Relaxed structures: I4/mcm Pt3Ge(101) on P-31m BaSb2O6(11-20)

2 cells of Pt3Ge(101) on 1 of BaSb2O6(11-20), with [11-1] along [0001]; the film is strained by +3.2% and −4.1% in the plane and +1.4% along its normal. The learned potential PET-MAD placed the film on the substrate, for up to three pairs of terminations. DFT then relaxed up to 6 Å on each side of the interface, with the rest of the substrate held and the rest of the film rigid, and the same atoms of each slab alone.

The interface (7 Ba, 12 Ge, 42 O, 36 Pt and 14 Sb atoms), relaxed in r2SCAN+rVV10:
111
Lattice="5.7583 0 0 0 9.2031 0 0 0 44.8" pbc="T T F"
O 3.975 1.765 6.695
O 3.968 7.436 6.691
O 4.524 4.601 7.511
Ba 5.619 9.2 7.72
Sb 3.295 3.063 7.821
Sb 3.294 6.137 7.82
O 2.006 4.6 7.893
O 1.864 1.932 8.759
O 1.864 7.271 8.758
O 4.148 2.797 9.568
O 4.148 6.406 9.565
O 3.994 0 9.814
Ba 0.183 4.601 10.239
Sb 2.878 7.663 10.449
Sb 2.878 1.539 10.45
O 1.72 -0.001 10.987
O 1.754 2.828 11.473
O 1.754 6.376 11.473
O 4 1.768 12.093
O 4 7.435 12.093
O 4 4.602 12.499
Ba 0 0 13.114
Sb 2.879 3.068 13.114
Sb 2.879 6.135 13.114
O 1.758 4.602 13.729
O 1.758 1.768 14.135
O 1.758 7.435 14.135
O 4 2.833 14.75
O 4 6.37 14.75
O 4 0 15.156
Sb 2.879 1.534 15.771
Ba 0 4.602 15.771
Sb 2.879 7.669 15.771
O 1.758 0 16.386
O 1.758 2.833 16.792
O 1.758 6.37 16.792
O 4 1.768 17.407
O 4 7.435 17.407
O 4 4.602 17.813
Ba 0 0 18.428
Sb 2.879 3.068 18.428
Sb 2.879 6.135 18.428
O 1.758 4.602 19.042
O 1.802 1.747 19.434
O 1.776 7.449 19.435
O 4.057 2.786 19.997
O 3.957 6.336 20.134
O 4.08 9.151 20.633
Sb 2.937 1.537 21.06
Sb 2.818 7.633 21.122
Ba 5.7 4.475 21.218
O 1.728 0.027 21.557
O 1.823 2.785 22.079
O 1.539 6.438 22.129
O 4.188 2.008 22.598
O 3.674 7.519 22.909
O 3.719 4.746 23.098
Ba 5.656 0.004 23.317
Sb 2.921 3.05 23.754
Sb 2.497 6.148 23.86
O 1.373 4.314 24.207
O 2.139 1.268 24.292
O 0.622 7.03 24.671
Ge 5.541 6.159 26.041
Ge 2.381 1.153 26.086
Pt 3.648 3.246 26.331
Pt 3.179 6.04 26.331
Pt 1.067 4.129 26.372
Pt 5.735 1.549 26.465
Pt 1.081 8.203 26.724
Pt 4.01 8.633 26.673
Ge 5.56 3.377 28.394
Pt 1.222 5.902 28.494
Pt 4.181 1.368 28.697
Ge 2.733 7.803 28.652
Pt 1.296 0.762 28.785
Pt 4.09 5.367 28.755
Pt 2.28 3.314 28.91
Pt 5.236 7.909 29.117
Pt 0.102 4.433 30.703
Pt 2.975 9.059 30.77
Pt 4.054 2.436 31.14
Ge 2.594 4.575 31.069
Pt 1.227 6.949 31.126
Ge 5.474 0.018 31.156
Pt 1.186 1.948 31.244
Pt 4.065 6.549 31.244
Pt 4.224 4.381 33.125
Pt 1.345 8.982 33.125
Ge 2.843 1.712 33.199
Ge 5.722 6.313 33.199
Pt 1.332 3.951 33.263
Pt 4.211 8.553 33.263
Pt 5.331 1.894 33.679
Pt 2.452 6.496 33.679
Pt 3.012 2.897 35.297
Pt 0.133 7.499 35.297
Pt 1.179 0.86 35.668
Pt 4.059 5.461 35.668
Pt 4.127 0.355 35.804
Pt 1.247 4.957 35.804
Ge 5.484 3.061 35.876
Ge 2.604 7.663 35.876
Pt 1.478 2.817 37.727
Pt 4.357 7.418 37.727
Pt 4.27 2.271 37.858
Pt 1.391 6.873 37.858
Pt 2.382 0.233 38.035
Ge 5.703 0.264 38.003
Pt 5.261 4.835 38.035
Ge 2.824 4.865 38.003

The slab of P-31m BaSb2O6(11-20) alone (7 Ba, 42 O and 14 Sb atoms), relaxed in r2SCAN+rVV10:
63
Lattice="5.7583 0 0 0 9.2031 0 0 0 32" pbc="T T F"
O 3.975 1.765 6.938
O 3.968 7.436 6.935
O 4.524 4.601 7.755
Ba 5.619 9.2 7.963
Sb 3.295 3.063 8.064
O 2.006 4.6 8.136
Sb 3.294 6.137 8.064
O 1.864 1.932 9.002
O 1.864 7.271 9.001
O 4.148 2.797 9.811
O 4.148 6.406 9.809
O 3.994 0 10.057
Ba 0.183 4.601 10.483
Sb 2.878 1.539 10.694
Sb 2.878 7.663 10.692
O 1.72 -0.001 11.23
O 1.754 2.828 11.716
O 1.754 6.376 11.716
O 4 1.768 12.337
O 4 7.435 12.337
O 4 4.602 12.743
Ba 0 0 13.358
Sb 2.879 3.068 13.358
Sb 2.879 6.135 13.358
O 1.758 4.602 13.972
O 1.758 1.768 14.379
O 1.758 7.435 14.379
O 4 2.833 14.993
O 4 6.37 14.993
O 4 0 15.4
Sb 2.879 1.534 16.014
Ba 0 4.602 16.014
Sb 2.879 7.669 16.014
O 1.758 0 16.629
O 1.758 2.833 17.035
O 1.758 6.37 17.035
O 4 1.768 17.65
O 4 7.435 17.65
O 4 4.602 18.056
Ba 0 0 18.671
Sb 2.879 3.068 18.671
Sb 2.879 6.135 18.671
O 1.758 4.602 19.286
O 1.852 1.675 19.657
O 1.853 7.529 19.656
O 4.018 2.842 20.312
O 4.019 6.363 20.311
O 4.12 0.001 20.866
Sb 2.924 1.534 21.327
Sb 2.925 7.671 21.326
Ba 5.555 4.602 21.589
O 1.823 0.001 21.982
O 1.635 2.792 22.173
O 1.637 6.411 22.172
O 3.914 1.963 23.023
O 3.915 7.242 23.022
Sb 2.456 3.069 23.932
O 3.742 4.603 23.915
Sb 2.456 6.136 23.931
Ba 0.118 0.002 24.017
O 1.216 4.603 24.189
O 1.768 1.778 25.048
O 1.768 7.428 25.046

The strained slab of I4/mcm Pt3Ge(101) alone (12 Ge and 36 Pt atoms), relaxed in r2SCAN+rVV10:
48
Lattice="5.7583 0 0 0 9.2031 0 0 0 25.6" pbc="T T F"
Ge 2.523 1.404 6.968
Pt 0.086 1.47 6.957
Ge 5.402 6.008 6.967
Pt 2.965 6.071 6.956
Pt 1.085 4.03 7.153
Pt 3.965 8.631 7.154
Pt 3.866 3.446 7.307
Pt 0.989 8.048 7.307
Ge 5.643 3.234 9.148
Ge 2.764 7.836 9.15
Pt 4.153 1.306 9.238
Pt 1.273 5.908 9.237
Pt 1.288 0.843 9.329
Pt 4.167 5.446 9.329
Pt 2.384 3.372 9.731
Pt 5.264 7.974 9.731
Pt 0.019 4.427 11.326
Pt 2.898 9.029 11.327
Ge 5.391 0.032 11.803
Pt 4.06 2.356 11.777
Ge 2.512 4.633 11.803
Pt 1.181 6.957 11.777
Pt 1.144 1.941 11.867
Pt 4.023 6.543 11.867
Pt 4.182 4.374 13.747
Pt 1.303 8.976 13.747
Ge 2.801 1.705 13.822
Ge 5.68 6.307 13.822
Pt 1.29 3.945 13.886
Pt 4.169 8.546 13.886
Pt 5.289 1.888 14.301
Pt 2.409 6.489 14.301
Pt 2.97 2.89 15.919
Pt 0.091 7.492 15.919
Pt 1.137 0.853 16.291
Pt 4.016 5.455 16.291
Pt 4.085 0.349 16.427
Pt 1.205 4.95 16.427
Ge 5.441 3.055 16.499
Ge 2.562 7.656 16.499
Pt 1.436 2.81 18.35
Pt 4.315 7.412 18.35
Pt 4.228 2.265 18.481
Pt 1.349 6.866 18.481
Ge 5.661 0.257 18.625
Ge 2.782 4.859 18.625
Pt 2.34 0.227 18.657
Pt 5.219 4.828 18.657
